Relaxed point defects in Cs11TlBi4O12 (R3)

Each is one defect in a periodic cell, named by the atoms that it adds and removes. Nearby atoms may have rearranged, and its site needn't be the most stable one. Unless it was free, the lattice is the bulk crystal's, which may come from another functional.

Cs in place of one O atom (Bi8Cs23O23Tl2, charge +3), relaxed in r2SCAN:
56
Lattice="-6.5067 11.2699 0 6.5067 11.2699 0 -6.5067 3.7566 -10.8246" pbc="T T T"
O -8.043 17.738 -10.764
Cs 0.022 15.128 -10.588
Cs -3.249 12.903 -9.724
Tl -6.394 18.961 -9.692
Cs -6.726 7.675 -9.586
Cs -9.546 13.237 -9.636
Cs -3.398 16.424 -8.389
Cs -6.254 22.789 -8.44
Cs -3.44 5.984 -8.269
O -4.599 8.95 -8.098
Cs -6.382 11.295 -8.07
O -5.403 14.026 -8.058
O -2.875 21.687 -8.066
O -1.377 13.908 -7.951
O -4.804 3.148 -7.863
O -0.338 16.843 -7.841
Bi -3.908 20.123 -7.3
Bi -0.014 15.048 -6.89
Bi -3.344 9.552 -6.589
Bi -6.636 14.777 -6.581
Cs -3.309 13.514 -5.842
O -3.068 7.724 -5.685
O -4.636 21.089 -5.68
Cs -3.595 24.197 -5.682
Cs -5.986 7.315 -5.609
O -5.224 15.855 -5.554
O -4.886 10.301 -5.331
O -6.782 13.03 -5.344
Cs -0.111 7.38 -4.962
Cs -7.866 10.329 -5.033
Cs -3.213 5.3 -4.131
Cs -0.361 11.375 -4.062
Cs -3.105 16.938 -4.02
Tl -5.355 11.969 -3.731
O 1.89 12.684 -2.891
O -2.95 14.274 -2.885
Cs -3.322 8.912 -2.805
O 1.12 17.834 -2.789
Cs -6.12 15.259 -2.673
Cs 2.554 9.6 -2.641
Cs -0.014 15.032 -2.478
O -1.451 6.402 -2.34
O 1.635 6.84 -2.158
O -0.313 9.332 -2.181
Bi 3.222 13.271 -1.421
Bi -0.103 18.769 -1.421
Bi -0.096 7.501 -1.232
Bi -3.041 13.104 -1.189
O 3.378 11.488 -0.404
O 1.315 19.817 -0.357
O -4.699 13.909 -0.292
Cs 2.937 17.119 -0.295
O 1.918 14.262 -0.084
O -0.317 17.188 -0.058
Cs 0.29 11.527 0
Cs -3.265 16.594 -0.003

Cs in place of one O atom (Bi8Cs23O23Tl2, charge -1), loosely relaxed in r2SCAN:
56
Lattice="-6.5067 11.2699 0 6.5067 11.2699 0 -6.5067 3.7566 -10.8246" pbc="T T T"
Cs 0.003 15.022 -10.687
Cs -6.714 7.627 -9.751
Cs -9.513 13.267 -9.605
Tl -6.53 18.756 -9.583
Cs -3.318 12.903 -9.489
Cs -9.917 17.179 -8.541
Cs -3.393 16.635 -8.358
Cs -6.045 22.572 -8.353
O -4.573 8.861 -8.245
O -5.428 14.201 -8.197
O -9.537 10.905 -8.098
O -0.254 16.566 -8.134
O -1.248 13.604 -7.816
O -4.635 3.041 -7.662
Cs -6.63 11.303 -7.697
Bi -3.436 20.303 -7.15
Bi 0.053 14.925 -6.909
Bi -6.605 15.092 -6.749
Bi -3.489 9.582 -6.633
Cs -5.895 7.099 -6.039
O -3.001 7.76 -5.766
O -5.166 16.203 -5.758
Cs -3.406 13.749 -5.658
O -5.158 10.018 -5.451
Cs -3.124 23.911 -5.48
O -6.714 13.469 -5.449
O -4.021 21.003 -5.208
Cs -0.025 7.573 -5.09
Cs -1.232 20.557 -4.367
Cs -0.187 11.376 -4.211
Cs -3.279 5.38 -4.121
Cs -3.13 17.237 -4.066
Tl -5.692 11.946 -3.686
O 0.754 18.022 -2.967
Cs -3.483 9.034 -2.874
Cs -6.119 15.26 -2.853
O -2.908 14.757 -2.825
O 1.813 12.629 -2.735
Cs 2.493 9.689 -2.366
Cs 0.001 15.077 -2.416
O -1.559 6.356 -2.283
O -0.451 9.307 -2.282
O 1.523 6.846 -2.113
Bi -3.154 13.105 -1.571
Bi 3.253 13.257 -1.373
Bi -0.193 18.767 -1.279
Bi -0.22 7.527 -1.235
O -4.808 13.795 -0.507
O 1.37 19.758 -0.37
O 3.379 11.546 -0.212
Cs 0.213 11.575 -0.09
O -1.661 13.85 -0.146
O 1.925 14.286 -0.056
Cs -3.23 16.49 -0.138
O -0.209 17.088 -0.053
Cs 2.873 17.094 -0.089

Cs in place of one O atom (Bi8Cs23O23Tl2, charge -3), loosely relaxed in r2SCAN:
56
Lattice="-6.5067 11.2699 0 6.5067 11.2699 0 -6.5067 3.7566 -10.8246" pbc="T T T"
Cs 0.061 15 -10.401
O -5.002 18.125 -10.374
Cs -6.782 7.512 -9.763
Cs -3.251 13.017 -9.554
Cs -9.448 13.233 -9.593
Tl -6.614 18.926 -9.241
Cs -9.861 17.084 -8.553
Cs -3.404 16.613 -8.436
Cs -5.99 22.551 -8.362
O -4.512 8.685 -8.316
O -9.388 10.827 -8.219
O -5.47 14.04 -8.168
O -0.432 16.421 -7.863
Cs -6.469 11.209 -7.813
O 1.672 14.162 -7.706
O -1.399 13.406 -7.495
Bi -3.279 20.202 -7.309
Bi -3.148 9.32 -6.877
Bi -6.625 15.212 -6.891
Bi -0.046 14.754 -6.704
Cs -5.702 6.954 -6.006
O -2.865 7.502 -5.87
O -5.127 16.21 -5.853
O -4.617 10.101 -5.638
Cs -3.278 23.824 -5.559
O -7.077 13.756 -5.493
Cs -4.009 13.153 -5.434
O -3.695 20.808 -5.325
Cs 0.16 7.72 -5.14
Cs -7.303 9.524 -4.581
Cs -2.905 17.21 -4.25
Cs -2.987 5.163 -4.139
Cs -0.475 11.612 -4.132
Cs -3.521 8.975 -3.027
Cs -5.883 15.619 -2.993
O 0.575 18.175 -3.048
O 1.643 12.656 -2.936
O -3.003 14.64 -2.88
Tl -6.919 12.415 -2.708
Cs 2.631 9.831 -2.557
O -0.444 9.409 -2.415
O -1.489 6.477 -2.292
O 1.627 7.021 -2.167
Cs 0.007 15.083 -2.134
Bi 3.404 13.269 -1.66
Bi -3.298 13.076 -1.519
Bi -0.141 7.691 -1.302
Bi -0.22 18.977 -1.292
O -5.035 8.514 -0.401
O 3.5 11.635 -0.288
O -4.714 13.897 -0.265
O -1.757 13.577 -0.193
Cs -3.207 16.485 -0.165
Cs 2.783 16.955 -0.169
Cs 0.402 11.712 -0.133
O -0.323 17.305 -0.056

Cs in place of one O atom (Bi8Cs23O23Tl2, charge +2, atomic moments summing to 0.6 μB), loosely relaxed in r2SCAN:
56
Lattice="-6.5067 11.2699 0 6.5067 11.2699 0 -6.5067 3.7566 -10.8246" pbc="T T T"
Cs -4.122 12.559 -10.29
Tl -6.463 18.766 -9.624
Cs -6.678 7.591 -9.517
Cs -9.81 13.258 -9.298
Cs -1.605 13.792 -8.44
Cs -3.285 6.201 -8.334
O -4.564 9.01 -8.185
Cs -3.568 16.789 -8.245
O -2.979 21.921 -8.177
Cs -5.968 22.114 -8.189
O -5.12 14.047 -8.096
O -0.37 16.357 -8.01
Cs -6.557 11.264 -7.772
O 0.984 13.633 -7.259
Bi -6.502 14.918 -6.811
Bi -3.251 9.666 -6.732
Bi -3.011 20.491 -6.691
Bi 0.552 15.454 -6.407
O -2.975 7.871 -5.77
O -5.179 16.046 -5.708
O -4.688 21.125 -5.684
Cs -6.095 7.817 -5.448
O -4.614 10.501 -5.374
O -6.731 13.346 -5.441
O -1.589 21.314 -5.39
Cs -3.228 23.952 -5.404
Cs -3.655 13.367 -5.315
Cs -0.02 7.507 -5.068
Cs -3.201 5.483 -4.163
Cs -0.151 11.379 -4.196
Tl -6.505 11.324 -4.149
Cs -3.093 17.132 -4.068
Cs 2.99 9.656 -2.928
Cs -3.386 9.074 -2.817
O -2.947 14.657 -2.752
Cs -6.138 15.182 -2.847
O 1.099 17.976 -2.732
O 1.946 12.52 -2.647
O -1.404 6.33 -2.441
Cs 0.093 15.056 -2.412
O -0.355 9.342 -2.29
O 1.678 6.974 -2.041
Bi -3.091 13.144 -1.369
Bi -0.189 7.526 -1.311
Bi -0.134 18.739 -1.265
Bi 3.313 13.143 -1.241
Cs -6.339 11.437 -0.31
O -4.716 13.854 -0.309
Cs 0.223 11.528 -0.184
Cs -3.212 16.519 -0.159
Cs 2.968 17.091 -0.203
O 1.231 19.857 -0.186
O 3.533 11.39 -0.128
O -1.606 13.801 -0.049
O 1.978 14.186 -0.004
O -0.185 17.039 -0.037

Cs in place of one O atom (Bi8Cs23O23Tl2, charge -2, atomic moments summing to 0.3 μB), loosely relaxed in r2SCAN:
56
Lattice="-6.5067 11.2699 0 6.5067 11.2699 0 -6.5067 3.7566 -10.8246" pbc="T T T"
O -4.864 17.985 -10.701
Cs 0.002 14.962 -10.456
Cs -6.808 7.49 -9.747
Cs -9.502 13.234 -9.618
Cs -3.3 13.004 -9.51
Tl -6.63 18.788 -9.528
Cs -9.864 17.035 -8.578
Cs -6.015 22.515 -8.366
O -4.513 8.639 -8.335
Cs -3.516 16.597 -8.306
O -9.368 10.855 -8.212
O -5.528 14.078 -8.158
O -0.482 16.429 -7.921
Cs -6.452 11.196 -7.835
O 1.669 14.178 -7.726
O -1.404 13.399 -7.523
Bi -3.23 20.274 -7.21
Bi -3.146 9.281 -6.909
Bi -0.065 14.768 -6.756
Bi -6.69 15.044 -6.733
Cs -5.756 6.986 -6.036
O -2.851 7.475 -5.903
O -5.211 16.147 -5.781
O -4.601 10.04 -5.662
Cs -3.205 23.921 -5.529
Cs -3.869 13.13 -5.404
O -6.86 13.448 -5.412
O -3.837 21.026 -5.322
Cs 0.119 7.679 -5.169
Cs -7.233 9.654 -4.596
Cs -2.95 17.219 -4.256
Cs -0.177 11.524 -4.248
Cs -3.138 5.332 -3.995
Cs -3.494 9.099 -2.994
O 0.77 18.078 -3.034
O -3.039 14.73 -2.871
Cs -5.943 15.649 -2.922
Tl -6.82 12.472 -2.8
O 1.804 12.725 -2.765
O -0.411 9.458 -2.457
Cs 2.757 9.843 -2.513
Cs -0.079 15.073 -2.342
O -1.492 6.534 -2.177
O 1.638 7.067 -2.198
Bi -3.314 13.108 -1.572
Bi -0.095 7.774 -1.297
Bi 3.222 13.397 -1.349
Bi -0.186 18.845 -1.348
O 1.401 19.745 -0.381
O -4.766 13.864 -0.297
O 3.396 11.662 -0.189
O -1.754 13.71 -0.199
Cs -3.235 16.495 -0.167
Cs 0.238 11.599 -0.128
Cs 2.814 17.073 -0.116
O -0.281 17.166 -0.105

Cs in place of one Bi atom (Bi7Cs23O24Tl2, charge -2), loosely relaxed in r2SCAN:
56
Lattice="-6.5067 11.2699 0 6.5067 11.2699 0 -6.5067 3.7566 -10.8246" pbc="T T T"
O -4.559 17.968 -10.793
Cs 0.006 15.021 -10.496
Cs -9.503 13.326 -9.657
Cs -6.728 7.717 -9.572
Cs -3.276 12.86 -9.564
Tl -6.507 18.796 -9.593
O -9.359 10.946 -8.587
Cs -3.555 5.932 -8.281
Cs -3.368 16.433 -8.306
O -4.57 8.935 -8.2
O -5.442 14.136 -8.197
Cs -5.939 22.603 -8.21
O -1.435 13.918 -7.756
O -4.833 3.219 -7.746
Cs -6.61 11.257 -7.658
O -0.377 16.885 -7.708
Cs -3.212 20.154 -6.889
Bi -3.152 9.48 -6.783
Bi -6.604 15.047 -6.741
Bi -0.036 15.07 -6.75
O -3.026 7.671 -5.779
O -5.101 16.102 -5.776
Cs -3.253 23.715 -5.692
O 1.268 10.109 -5.585
Cs -6.148 7.791 -5.541
Cs -3.601 13.344 -5.543
O -4.374 10.459 -5.405
O -6.748 13.464 -5.401
Cs -0.022 7.59 -5.034
O -7.84 10.098 -5.037
Cs -3.259 5.344 -4.167
Cs -0.349 11.446 -4.071
Cs -3.021 17.052 -4.118
Tl -6.396 11.297 -3.975
Cs 2.892 9.74 -3.021
Cs -3.374 8.972 -2.875
Cs -6.103 15.12 -2.892
O -2.993 14.577 -2.757
O 0.988 17.847 -2.842
O 1.933 12.744 -2.746
Cs 0.015 15.02 -2.39
O -1.384 6.293 -2.299
O 1.716 6.892 -2.283
O -0.402 9.28 -2.145
Bi -0.176 18.727 -1.372
Bi -0.008 7.453 -1.263
Bi -3.179 13.088 -1.334
Bi 3.291 13.281 -1.302
O 1.278 19.838 -0.442
O 3.454 11.472 -0.314
O -4.794 13.862 -0.302
Cs 2.933 17.16 -0.158
Cs 0.33 11.447 -0.138
Cs -3.261 16.549 -0.122
O -1.666 13.774 -0.031
O -0.271 17.085 -0.049

Tl in place of one O atom (Bi8Cs22O23Tl3, charge +1), loosely relaxed in r2SCAN:
56
Lattice="-6.5067 11.2699 0 6.5067 11.2699 0 -6.5067 3.7566 -10.8246" pbc="T T T"
O -8.215 17.537 -10.8
Cs -3.677 12.805 -9.958
Tl -6.536 18.764 -9.58
Cs -6.762 7.46 -9.46
Cs -9.671 13.279 -9.49
Cs -3.52 5.943 -8.257
Cs -3.589 16.629 -8.291
Cs -5.99 22.25 -8.289
O -4.633 8.86 -8.161
O -5.43 14.129 -8.212
O -2.991 21.959 -8.214
Tl -0.98 14.141 -8.13
Cs -6.534 11.251 -7.833
O 1.404 14.244 -7.649
O -0.471 16.514 -7.599
Bi -3.246 9.542 -6.788
Bi -6.648 14.972 -6.766
Bi -3.079 20.521 -6.735
Bi 0.501 15.378 -6.077
O -2.992 7.787 -5.739
O -5.212 16.034 -5.734
O -4.749 21.214 -5.745
Cs -6.127 7.776 -5.468
O -6.775 13.334 -5.461
Cs -3.254 23.987 -5.525
O -4.571 10.479 -5.449
Cs -3.66 13.362 -5.441
O -1.636 21.313 -5.441
Cs 0.013 7.52 -5.046
Tl -6.494 11.291 -4.231
Cs -0.214 11.401 -4.204
Cs -3.029 17.045 -4.151
Cs -3.088 5.454 -4.071
Cs 2.961 9.701 -2.928
Cs -3.321 9.011 -2.849
O 1.895 12.679 -2.78
Cs -6.11 15.195 -2.829
O 1.102 17.868 -2.751
O -3.038 14.587 -2.728
O -0.271 9.349 -2.303
Cs -0.013 15.041 -2.348
O -1.332 6.385 -2.236
O 1.768 6.951 -2.215
Bi 0.03 7.579 -1.271
Bi -3.155 13.089 -1.325
Bi 3.236 13.281 -1.339
Bi -0.117 18.71 -1.318
Cs -6.464 11.305 -0.452
O 3.477 11.493 -0.327
O -4.826 13.755 -0.308
O 1.311 19.813 -0.311
Cs 0.236 11.514 -0.2
Cs 2.977 17.091 -0.183
Cs -3.287 16.509 -0.116
O 1.896 14.209 -0.015
O -0.241 17.071 -0.008

Tl in place of one O atom (Bi8Cs22O23Tl3, charge +3), loosely relaxed in r2SCAN:
56
Lattice="-6.5067 11.2699 0 6.5067 11.2699 0 -6.5067 3.7566 -10.8246" pbc="T T T"
O -3.058 14.955 -10.788
O -8.075 17.293 -10.813
O -6.619 20.716 -10.819
O -4.477 17.827 -10.627
Cs -3.819 11.83 -10.22
Cs -6.512 7.747 -9.68
Cs -9.58 13.298 -9.59
Tl -6.533 18.671 -9.538
Tl -2.785 14.474 -8.63
O -4.445 9.228 -8.388
Cs -3.475 5.942 -8.277
Cs -6.077 22.549 -8.307
O -4.934 14.016 -8.225
O -9.551 10.952 -8.127
O 1.366 14.509 -7.898
Cs -3.484 17.569 -7.925
Cs -6.552 11.336 -7.738
O -0.46 17.026 -7.595
Bi -6.263 15.011 -6.873
Bi -3.238 9.62 -6.751
Bi -0.197 15.182 -6.836
Bi -3.137 20.84 -6.604
O -3.141 7.753 -5.888
O -4.851 16.06 -5.833
O -4.829 21.534 -5.671
Cs -6.232 7.868 -5.461
O -6.595 13.482 -5.513
O -4.662 10.459 -5.442
Cs -3.22 24.212 -5.42
Cs -3.541 13.224 -5.281
O -1.697 21.62 -5.302
Cs -0.066 7.592 -5.109
Cs -3.326 5.44 -4.268
Tl -6.464 11.401 -4.126
Cs -0.198 11.439 -4.02
Cs -3.008 17.03 -3.9
Cs -3.422 8.968 -2.921
Cs 2.944 9.661 -2.851
Cs -6.067 15.09 -2.857
O 1.01 17.799 -2.819
O -2.828 14.388 -2.733
O -1.36 6.22 -2.559
O -0.302 9.208 -2.452
O 2.099 12.538 -2.514
Cs 0.167 14.913 -2.326
O 1.713 6.843 -1.865
Bi -0.221 7.452 -1.368
Bi -3.042 12.874 -1.343
Bi -0.108 18.618 -1.293
Bi 3.378 13.07 -1.02
O -4.685 13.622 -0.334
O 1.369 19.709 -0.348
Cs -3.055 16.148 -0.228
Cs 0.337 11.295 -0.116
Cs 2.967 17.06 -0.148
Cs -6.328 11.185 -0.03

Tl in place of one O atom (Bi8Cs22O23Tl3, charge -1), relaxed in r2SCAN:
56
Lattice="-6.5067 11.2699 0 6.5067 11.2699 0 -6.5067 3.7566 -10.8246" pbc="T T T"
Cs -0.02 14.997 -10.656
Cs -6.726 7.667 -9.629
Cs -3.297 12.893 -9.598
Cs -9.524 13.227 -9.647
Tl -6.537 18.74 -9.58
Cs -3.461 5.888 -8.436
Cs -3.391 16.595 -8.327
Cs -6.072 22.561 -8.334
O -4.573 8.861 -8.194
O -5.426 14.155 -8.175
O -9.447 10.896 -8.095
O -0.319 16.704 -7.938
O -4.734 3.112 -7.813
O -1.329 13.711 -7.813
Cs -6.516 11.325 -7.591
Bi 0.026 14.957 -6.879
Bi -3.22 9.5 -6.769
Bi -6.605 15.099 -6.76
Bi -3.275 20.548 -6.772
Cs -5.841 7.24 -5.777
O -2.933 7.699 -5.78
O -5.139 16.175 -5.785
Cs -3.506 13.542 -5.659
O -4.884 21.374 -5.676
Cs -3.254 24.034 -5.555
O -4.588 10.394 -5.465
O -6.749 13.53 -5.401
Cs 0.003 7.565 -5.097
Tl -1.235 20.729 -4.265
Cs -0.375 11.44 -4.193
Cs -3.145 5.305 -4.088
Cs -3.069 17.148 -4.088
Tl -5.912 11.796 -3.802
Cs -3.462 8.969 -2.895
O 1.792 12.677 -2.784
O -2.961 14.613 -2.808
Cs -6.06 15.269 -2.843
O 1.156 17.76 -2.766
Cs 2.477 9.72 -2.71
Cs -0.029 15.025 -2.413
O -0.435 9.303 -2.263
O -1.48 6.319 -2.205
O 1.602 6.889 -2.116
Bi -3.202 13.082 -1.439
Bi 3.208 13.234 -1.386
Bi -0.108 18.655 -1.382
Bi -0.143 7.531 -1.21
O -4.81 13.845 -0.377
O 1.332 19.778 -0.392
O 3.375 11.462 -0.344
Cs 0.246 11.49 -0.09
O -1.694 13.738 -0.064
Cs -3.227 16.514 -0.134
O 1.915 14.188 -0.036
O -0.212 17.016 -0.003
Cs 2.888 17.063 -0.028

Tl in place of one O atom (Bi8Cs22O23Tl3, charge -3), loosely relaxed in r2SCAN:
56
Lattice="-6.5067 11.2699 0 6.5067 11.2699 0 -6.5067 3.7566 -10.8246" pbc="T T T"
Cs -0.105 14.98 -10.68
Cs -9.545 13.178 -9.68
Cs -6.745 7.754 -9.56
Tl -6.57 18.692 -9.6
Cs -3.382 12.846 -9.542
Cs -3.525 5.765 -8.491
Cs -3.406 16.579 -8.336
Cs -6.091 22.56 -8.346
O -4.603 8.959 -8.077
O -9.375 10.861 -8.137
O -5.486 14.147 -8.134
O -1.373 13.778 -7.952
O -0.326 16.728 -7.952
O -4.787 3.095 -7.853
Cs -6.457 11.33 -7.501
Bi -2.72 9.108 -7.163
Bi -0.034 14.95 -6.925
Bi -6.668 15.248 -6.821
Bi -3.247 20.539 -6.75
O -2.844 7.461 -5.869
Cs -5.742 7.188 -5.775
O -2.863 10.623 -5.783
O -5.158 16.259 -5.827
O -4.948 21.38 -5.774
Cs -3.672 13.398 -5.578
Cs -3.352 24.013 -5.536
O -7.044 13.828 -5.36
Cs 0.048 7.595 -5.019
Tl -1.194 20.751 -4.376
Cs -0.47 11.431 -4.264
Cs -3.104 5.202 -4.057
Cs -3.065 17.166 -4.113
Tl -6.463 11.944 -3.567
Cs -3.541 9.059 -3.156
Cs -6.079 15.355 -2.857
O 1.828 12.738 -2.783
O -3.023 14.636 -2.805
O 1.153 17.69 -2.777
Cs 2.391 9.777 -2.666
Cs -0.053 14.971 -2.409
O -0.604 9.277 -2.238
O -1.52 6.26 -2.101
O 1.544 6.921 -2.101
Bi -3.333 13.09 -1.463
Bi 3.25 13.217 -1.357
Bi -0.117 18.642 -1.434
Bi -0.204 7.542 -1.17
O 1.323 19.756 -0.43
O 3.264 11.444 -0.278
O -4.831 13.946 -0.313
Cs -3.249 16.51 -0.169
Cs 0.202 11.496 -0.11
O -1.759 13.68 -0.11
O 1.857 14.181 -0.047
O -0.254 17 -0.024
Cs 2.842 17.019 -0.019

Tl in place of one O atom (Bi8Cs22O23Tl3, charge +2, atomic moments summing to 0.6 μB), relaxed in r2SCAN:
56
Lattice="-6.5067 11.2699 0 6.5067 11.2699 0 -6.5067 3.7566 -10.8246" pbc="T T T"
O -3.014 15.099 -10.82
O -6.634 20.759 -10.803
Cs -12.808 15.022 -10.713
O -4.479 17.924 -10.702
Cs -3.988 11.763 -10.188
Cs -6.534 7.707 -9.664
Cs -9.554 13.292 -9.571
Tl -6.483 18.706 -9.544
Tl -2.625 14.252 -8.677
O -4.46 9.266 -8.404
Cs -3.456 5.92 -8.284
Cs -6.081 22.663 -8.262
O -4.941 14.06 -8.14
O -3.054 22.151 -8.134
Cs -3.465 17.34 -7.993
O 1.501 14.442 -7.858
O -0.501 16.9 -7.777
Cs -6.605 11.33 -7.698
Bi -3.257 9.631 -6.755
Bi -6.31 14.994 -6.831
Bi 0.071 15.275 -6.641
Bi -3.183 20.756 -6.624
O -3.164 7.755 -5.915
O -4.961 16.076 -5.731
O -4.843 21.494 -5.667
Cs -6.244 7.8 -5.525
O -6.638 13.44 -5.477
O -4.691 10.443 -5.443
Cs -3.246 24.186 -5.449
Cs -3.552 13.244 -5.304
O -1.713 21.505 -5.328
Cs -0.08 7.584 -5.135
Cs -3.355 5.432 -4.273
Tl -6.503 11.36 -4.116
Cs -0.19 11.472 -4.023
Cs -3.013 17.032 -3.933
Cs -3.456 8.978 -2.928
Cs -6.076 15.095 -2.859
Cs 2.951 9.687 -2.829
O 0.993 17.877 -2.797
O -2.815 14.396 -2.738
O -1.382 6.243 -2.603
O 2.105 12.574 -2.565
O -0.327 9.231 -2.451
Cs 0.176 14.962 -2.351
O 1.676 6.834 -1.902
Bi -0.254 7.458 -1.397
Bi -3.015 12.886 -1.343
Bi -0.12 18.677 -1.259
Bi 3.395 13.15 -1.081
O -4.644 13.648 -0.327
O 1.37 19.75 -0.32
Cs -3.027 16.148 -0.245
Cs 0.423 11.328 -0.074
Cs 2.95 17.094 -0.141
O -1.535 13.545 -0.001

Tl in place of one O atom (Bi8Cs22O23Tl3, charge -2, atomic moments summing to 0.3 μB), loosely relaxed in r2SCAN:
56
Lattice="-6.5067 11.2699 0 6.5067 11.2699 0 -6.5067 3.7566 -10.8246" pbc="T T T"
Cs -0.087 14.979 -10.663
Cs -9.54 13.177 -9.694
Cs -6.744 7.741 -9.57
Cs -3.382 12.838 -9.566
Tl -6.562 18.713 -9.603
Cs -3.518 5.768 -8.487
Cs -6.108 22.568 -8.371
Cs -3.405 16.559 -8.341
O -9.378 10.858 -8.135
O -5.487 14.125 -8.127
O -4.653 8.965 -8.035
O -4.793 3.083 -7.867
O -1.388 13.77 -7.928
O -0.327 16.723 -7.944
Cs -6.462 11.323 -7.453
Bi -2.779 9.148 -7.118
Bi -0.03 14.943 -6.927
Bi -6.661 15.19 -6.789
Bi -3.294 20.533 -6.796
O -2.866 7.463 -5.869
Cs -5.752 7.193 -5.781
O -5.167 16.232 -5.809
O -4.947 21.373 -5.769
O -3.037 10.612 -5.698
Cs -3.617 13.443 -5.594
Cs -3.37 24.024 -5.567
O -6.98 13.719 -5.351
Cs 0.024 7.574 -5.032
Cs -0.503 11.417 -4.274
Tl -1.224 20.762 -4.347
Cs -3.11 5.214 -4.058
Cs -3.055 17.175 -4.124
Tl -6.416 11.986 -3.602
Cs -3.499 9.019 -3.105
O 1.809 12.721 -2.797
O -3.015 14.665 -2.795
Cs -6.054 15.396 -2.844
O 1.16 17.695 -2.785
Cs 2.397 9.774 -2.728
Cs -0.051 14.978 -2.429
O -0.546 9.305 -2.224
O -1.506 6.309 -2.13
O 1.572 6.932 -2.109
Bi -3.301 13.113 -1.456
Bi 3.219 13.211 -1.37
Bi -0.107 18.633 -1.434
Bi -0.173 7.554 -1.175
O 1.319 19.755 -0.427
O 3.292 11.429 -0.32
O -4.829 13.938 -0.326
Cs 0.214 11.494 -0.108
O -1.746 13.696 -0.1
Cs -3.249 16.524 -0.145
O 1.883 14.175 -0.045
O -0.25 17.003 -0.031
Cs 2.853 17.036 -0.04

Tl in place of one Cs atom (Bi8Cs21O24Tl3, charge +2), loosely relaxed in r2SCAN:
56
Lattice="-6.5067 11.2699 0 6.5067 11.2699 0 -6.5067 3.7566 -10.8246" pbc="T T T"
O -7.835 17.582 -10.812
O -6.88 20.552 -10.816
Cs 0.009 15.054 -10.582
Cs -3.284 12.977 -9.666
Cs -9.56 13.212 -9.679
Cs -6.64 7.665 -9.648
Tl -6.491 18.792 -9.181
Cs -6.105 22.666 -8.265
Cs -3.53 5.926 -8.248
Cs -3.328 16.526 -8.248
O -4.633 8.877 -8.123
O -9.505 10.87 -8.14
O -5.33 14.111 -8.124
O -4.809 3.106 -7.924
O -1.393 13.916 -7.914
O -0.244 16.823 -7.901
Cs -6.488 11.291 -7.787
Bi 0.023 15.031 -6.886
Bi -3.254 9.463 -6.699
Bi -6.529 15.006 -6.697
Bi -3.179 20.66 -6.707
O -3.14 7.679 -5.663
O -5.042 15.999 -5.664
O -4.79 21.452 -5.686
Cs -6.207 7.661 -5.618
Cs -3.498 13.347 -5.619
Cs -3.261 24.115 -5.635
O -4.549 10.482 -5.398
O -6.75 13.369 -5.401
O -1.66 21.287 -5.403
Cs 0.021 7.524 -5.027
Tl -6.493 11.286 -4.152
Cs -3.324 5.293 -4.117
Cs -0.27 11.531 -4.139
Cs -2.871 17.017 -4.113
Cs -3.294 8.983 -2.902
Cs 2.918 9.679 -2.906
Cs -6.084 15.2 -2.898
O 1.318 13.423 -2.603
O -2.04 14.653 -2.619
O 0.688 16.961 -2.633
O -1.384 6.347 -2.311
O 1.747 6.897 -2.302
O -0.292 9.335 -2.316
Tl -0.001 15.025 -1.625
Bi 3.008 13.514 -1.355
Bi -0.174 18.391 -1.35
Bi 0.019 7.529 -1.341
Bi -2.818 13.185 -1.331
O 3.157 11.667 -0.509
O -4.492 14.001 -0.508
O 1.39 19.417 -0.546
Cs 0.296 11.322 -0.03
O 1.725 14.493 -0.003
Cs -3.343 16.645 -0.028
Cs 3.098 17.126 -0.034

Tl in place of one Cs atom (Bi8Cs21O24Tl3, charge +1, atomic moments summing to 0.9 μB), relaxed in r2SCAN:
56
Lattice="-6.5067 11.2699 0 6.5067 11.2699 0 -6.5067 3.7566 -10.8246" pbc="T T T"
O -7.983 17.579 -10.798
O -4.695 18.115 -10.798
O -6.803 20.689 -10.794
Cs 0.014 15.043 -10.577
Cs -6.663 7.678 -9.633
Cs -3.285 12.945 -9.638
Cs -9.532 13.226 -9.64
Tl -6.493 18.792 -9.336
Cs -3.53 5.931 -8.251
Cs -3.334 16.524 -8.253
Cs -6.103 22.662 -8.258
O -4.608 8.901 -8.14
O -9.497 10.836 -8.148
O -5.373 14.116 -8.139
O -4.8 3.114 -7.866
O -1.391 13.903 -7.872
O -0.258 16.827 -7.866
Cs -6.49 11.287 -7.778
Bi 0.016 15.036 -6.851
Bi -3.243 9.473 -6.7
Bi -6.549 15.01 -6.695
Bi -3.176 20.64 -6.703
O -3.123 7.682 -5.676
O -5.055 16.006 -5.674
O -4.792 21.432 -5.688
Cs -6.194 7.661 -5.585
Cs -3.503 13.356 -5.587
Cs -3.274 24.105 -5.584
O -4.552 10.476 -5.398
O -6.75 13.367 -5.399
O -1.66 21.288 -5.401
Cs 0.017 7.523 -5.031
Tl -6.493 11.284 -4.153
Cs -3.319 5.286 -4.108
Cs -0.27 11.526 -4.115
Cs -2.877 17.028 -4.101
Cs -3.327 8.946 -2.885
Cs 2.907 9.715 -2.888
Cs -6.045 15.191 -2.882
O 1.614 13.165 -2.705
O -2.411 14.56 -2.714
O 0.795 17.352 -2.721
O -1.381 6.343 -2.307
O 1.74 6.903 -2.296
O -0.303 9.325 -2.308
Tl 0.008 15.03 -1.884
Bi 0.014 7.525 -1.326
Bi -2.931 13.118 -1.309
Bi 3.139 13.445 -1.318
Bi -0.177 18.54 -1.313
O 3.289 11.592 -0.451
O 1.375 19.58 -0.465
O -4.612 13.92 -0.45
Cs 0.321 11.405 -0.068
Cs -3.285 16.582 -0.064
Cs 3.009 17.115 -0.069
